Relaxed structures from a DFT study of Y in place of Hf paired with a vacancy of O at the 180° domain wall on (010) in polar orthorhombic (Pca21) Hf0.5Zr0.5O2

They can include metastable forms and reference structures, such as a clean host or a free molecule. Learned potentials proposed many of the starting structures, and made any amorphous part.

The defect with the wall at one place (Hf27O111YZr28, charge +1), relaxed in r2SCAN+rVV10:
167
Lattice="5.0629 5.2509 0 -5.0629 5.2509 0 0.001 0.0001 35.2089" pbc="T T T"
O -1.197 1.371 0.225
O -3.744 6.505 0.229
O 1.318 6.505 0.229
O -1.197 6.622 0.225
Hf 0.091 2.804 1.147
Hf 0.091 8.054 1.147
Zr -2.441 5.075 1.154
Zr 2.622 5.075 1.154
O -3.098 3.272 2.102
O 1.965 3.272 2.102
O -0.557 4.558 2.13
O -0.557 9.81 2.129
O -0.548 1.94 2.88
O -3.091 5.896 2.906
O 1.972 5.896 2.905
O -0.549 7.19 2.88
Hf 0.096 0.178 3.84
Hf 0.096 5.429 3.841
Zr -2.436 7.705 3.834
Zr 2.627 7.706 3.834
O -1.174 3.868 4.81
O -3.721 4.014 4.808
O 1.343 4.014 4.808
O -1.175 9.118 4.808
O -1.165 1.235 5.222
O -1.165 6.487 5.224
O -3.712 6.646 5.226
O 1.351 6.646 5.225
Hf 0.08 2.799 6.159
Zr -2.452 5.09 6.167
Zr 2.612 5.089 6.164
Hf 0.079 8.05 6.159
O -3.151 3.302 7.151
O 1.913 3.303 7.153
O -0.608 4.539 7.181
O -0.608 9.791 7.174
O -0.599 1.926 7.878
O -3.136 5.915 7.91
O 1.918 5.922 7.905
O -0.598 7.182 7.884
Hf 0.076 5.434 8.849
Zr -2.456 7.72 8.847
Zr 2.607 7.71 8.842
Hf 0.074 0.173 8.851
O -3.744 4.019 9.846
O 1.321 4.041 9.838
O -1.2 9.114 9.845
O -1.195 3.864 9.853
O -1.18 1.226 10.228
O 1.336 1.408 10.239
O -1.174 6.479 10.254
O 1.342 6.663 10.255
Hf 0.062 2.798 11.167
Zr -2.468 5.085 11.173
Zr 2.589 5.109 11.196
Hf 0.059 8.045 11.19
O -3.201 3.326 12.22
O 1.879 3.321 12.166
O -0.662 9.777 12.204
O -0.665 4.517 12.27
O -0.652 1.924 12.853
O -3.159 5.941 12.894
O -0.598 7.17 12.926
O 1.878 5.939 12.973
Hf 0.095 0.178 13.825
Zr -2.477 7.716 13.834
Hf 0.061 5.41 13.902
Zr 2.613 7.728 13.891
O 1.351 3.987 14.857
O -3.737 4.053 14.934
O -1.185 9.116 14.888
O -1.18 3.829 15.049
O 3.876 6.417 15.126
O 1.258 1.487 15.177
O -1.247 6.426 15.248
O 1.339 6.685 15.401
Zr 2.644 5.075 16.115
Hf 0.047 2.753 16.328
Zr -2.552 5.14 16.284
Hf -0.029 8.011 16.27
O 1.141 4.247 17.373
O 3.74 4.003 17.466
O 1.349 8.884 17.491
O -1.246 1.569 17.582
O -3.44 6.581 17.626
O -1.308 4.231 17.654
O -0.596 6.806 17.823
Y -4.934 5.325 18.87
Zr -2.31 2.721 18.962
Hf 0.116 5.202 18.955
Zr -2.227 7.703 19.014
O 1.393 6.671 19.912
O 1.568 4.052 19.952
O -0.959 3.796 20.052
O -3.504 4.098 20.065
O -0.991 8.972 20.065
O -1.13 1.303 20.328
O -1.085 6.419 20.291
O -3.566 6.684 20.306
Zr 2.826 5.067 21.343
Hf 0.293 7.976 21.335
Hf 0.256 2.726 21.389
Zr -2.313 5.116 21.419
O -2.986 3.24 22.294
O 2.062 3.274 22.315
O -0.463 4.519 22.329
O -0.436 9.769 22.317
O 1.97 5.934 22.962
O -0.533 7.135 22.992
O -0.503 1.881 23.052
O -3.07 5.9 23.09
Hf 0.155 5.412 24.034
Zr 2.694 7.685 24.05
Hf -4.91 5.401 24.068
Zr -2.376 7.698 24.053
O -3.689 3.858 24.96
O 1.372 3.874 24.957
O -1.145 3.984 24.96
O -1.146 9.232 24.963
O -1.118 1.234 25.414
O -1.108 6.492 25.398
O -3.663 6.612 25.416
O 1.408 6.601 25.379
Hf 0.104 2.795 26.352
Zr -2.423 5.06 26.358
Zr 2.635 5.056 26.367
Hf 0.109 8.037 26.351
O -1.782 3.252 27.283
O -4.323 4.549 27.31
O 0.742 4.549 27.314
O -1.778 8.501 27.283
O 0.728 1.919 28.064
O -1.786 5.891 28.084
O 3.274 5.888 28.091
O 0.74 7.162 28.053
Hf 0.076 0.161 29.046
Hf 0.075 5.412 29.049
Zr -2.459 7.694 29.042
Zr 2.608 7.694 29.042
O 1.326 3.855 29.986
O -1.191 3.999 29.982
O 1.326 9.105 29.984
O -1.191 9.249 29.982
O -1.185 1.37 30.413
O -3.732 6.483 30.409
O 1.33 6.485 30.408
O -1.186 6.622 30.409
Hf 0.062 2.793 31.362
Zr -2.469 5.068 31.37
Zr 2.595 5.069 31.37
Hf 0.062 8.045 31.361
O -1.815 3.262 32.305
O -4.361 4.557 32.329
O 0.702 4.557 32.33
O -1.816 8.513 32.305
O 0.707 1.93 33.084
O -1.816 5.89 33.111
O 3.246 5.889 33.112
O 0.707 7.181 33.083
Hf 0.06 0.175 34.055
Hf 0.061 5.426 34.055
Zr -2.47 7.697 34.05
Zr 2.593 7.697 34.05
O -1.168 3.88 34.983
O -3.715 3.996 34.985
O 1.348 3.996 34.986
O -1.168 9.13 34.983

The defect with the wall at one place (Hf27O111YZr28, charge +1), relaxed in r2SCAN+rVV10:
167
Lattice="5.0629 5.2509 0 -5.0629 5.2509 0 0.001 0.0001 35.2089" pbc="T T T"
O -1.195 1.381 0.23
O -3.743 6.511 0.235
O 1.319 6.511 0.235
O -1.195 6.632 0.23
Hf 0.101 2.815 1.148
Hf 0.101 8.066 1.148
Zr -2.432 5.083 1.155
Zr 2.631 5.083 1.156
O -3.081 3.283 2.105
O 1.982 3.283 2.105
O -0.538 4.572 2.134
O -0.537 9.823 2.133
O -0.519 1.951 2.882
O -3.06 5.912 2.908
O 2.003 5.912 2.908
O -0.519 7.202 2.883
Hf 0.136 0.191 3.84
Hf 0.135 5.442 3.84
Zr -2.395 7.722 3.835
Zr 2.668 7.722 3.835
O -1.126 3.884 4.811
O -3.672 4.031 4.808
O 1.391 4.032 4.808
O -1.127 9.135 4.811
O -1.116 1.255 5.226
O -1.115 6.507 5.227
O -3.664 6.662 5.228
O 1.4 6.661 5.228
Hf 0.137 2.821 6.158
Zr -2.394 5.107 6.166
Zr 2.668 5.107 6.164
Hf 0.138 8.072 6.158
O -3.079 3.318 7.149
O 1.982 3.32 7.15
O -0.534 4.567 7.177
O -0.536 9.817 7.175
O -0.521 1.949 7.883
O -3.057 5.94 7.91
O 2.004 5.942 7.912
O -0.515 7.204 7.888
Hf 0.158 0.203 8.849
Zr -2.372 2.484 8.843
Hf 0.162 5.455 8.85
Zr -2.369 7.744 8.844
O -1.099 3.893 9.838
O -3.648 4.045 9.831
O 1.416 4.058 9.836
O -1.106 9.149 9.84
O -1.083 1.269 10.248
O -3.633 6.682 10.237
O -1.082 6.518 10.251
O 1.435 6.677 10.261
Hf 0.169 2.835 11.165
Zr -2.366 5.113 11.161
Zr 2.701 5.125 11.191
Hf 0.168 8.088 11.178
O -3.034 3.322 12.175
O 2.02 3.334 12.153
O -0.506 4.583 12.213
O -0.493 9.843 12.182
O -0.494 1.995 12.916
O -3.045 5.954 12.894
O -0.463 7.221 12.924
O 2.053 5.94 12.997
Zr -2.374 7.709 13.835
Hf 0.182 0.25 13.854
Zr -2.352 2.508 13.882
Hf 0.183 5.452 13.877
O 1.41 3.912 14.846
O -1.106 9.273 14.826
O -3.673 3.989 14.852
O -1.126 4.017 14.937
O -1.087 6.528 15.225
O -3.587 6.627 15.239
O -1.04 1.315 15.279
O 1.431 6.71 15.351
Hf 0.06 8.132 16.062
Hf 0.226 2.823 16.234
Zr 2.684 5.147 16.22
Zr -2.331 5.085 16.276
O 0.994 4.584 17.269
O -1.448 8.815 17.34
O 1.249 9.128 17.435
O -1.287 3.577 17.493
O 1.041 1.737 17.747
O -1.397 6.205 17.779
O 3.192 6.234 17.814
Hf -0.067 5.14 18.938
Y 5.024 5.287 18.862
Zr -2.452 2.581 18.98
Zr -2.469 7.668 18.998
O 1.174 3.698 19.913
O 1.256 6.368 19.887
O -1.334 4.023 20.039
O 3.68 3.979 20.008
O 1.229 8.947 20.074
O -1.308 1.427 20.337
O -3.762 6.446 20.321
O -1.236 6.573 20.31
Zr 2.456 5.105 21.303
Hf -0.005 2.697 21.358
Zr -2.607 5.069 21.402
Hf -0.096 8.012 21.355
O 0.674 4.516 22.264
O -1.863 8.555 22.322
O -1.792 3.294 22.354
O 0.662 9.745 22.361
O 0.779 7.059 22.886
O 0.731 1.856 23.014
O -1.796 5.935 23.028
O 3.264 5.905 22.99
Hf -0.011 0.138 24.049
Hf 0.002 5.375 24.009
Zr -2.529 7.695 24.046
Zr 2.541 7.682 24.012
O 1.24 3.827 24.967
O -1.265 4.013 24.987
O 3.788 4.011 24.992
O 1.246 9.063 24.974
O 1.251 6.446 25.342
O -1.26 1.38 25.373
O -3.802 6.456 25.39
O -1.244 6.628 25.371
Hf -0.002 2.775 26.361
Zr -2.527 5.063 26.369
Zr 2.521 5.072 26.373
Hf 0.003 8.023 26.36
O -1.835 3.269 27.317
O 0.684 4.523 27.338
O -1.839 8.522 27.312
O 0.687 9.772 27.34
O 0.697 1.899 28.046
O 0.712 7.139 28.032
O -1.817 5.905 28.065
O 3.245 5.902 28.067
Hf 0.024 0.157 29.049
Zr -2.511 7.697 29.045
Zr 2.556 7.695 29.049
Hf 0.023 5.409 29.052
O 1.279 3.85 29.996
O -1.238 4.006 29.994
O 3.824 4.006 29.993
O 1.279 9.099 29.996
O -1.233 1.377 30.412
O -3.78 6.478 30.41
O 1.281 6.478 30.409
O -1.233 6.629 30.409
Hf 0.024 2.792 31.369
Zr -2.508 5.074 31.379
Zr 2.555 5.074 31.378
Hf 0.022 8.044 31.369
O -1.841 3.269 32.314
O -4.388 4.556 32.338
O 0.675 4.556 32.338
O -1.842 8.52 32.314
O 0.695 1.935 33.087
O -1.83 5.894 33.116
O 3.233 5.894 33.117
O 0.695 7.186 33.087
Hf 0.053 0.183 34.061
Hf 0.054 5.434 34.061
Zr -2.477 7.702 34.058
Zr 2.586 7.702 34.058
O -1.168 3.887 34.989
O -3.714 4.005 34.988
O 1.349 4.005 34.988
O -1.168 9.137 34.989
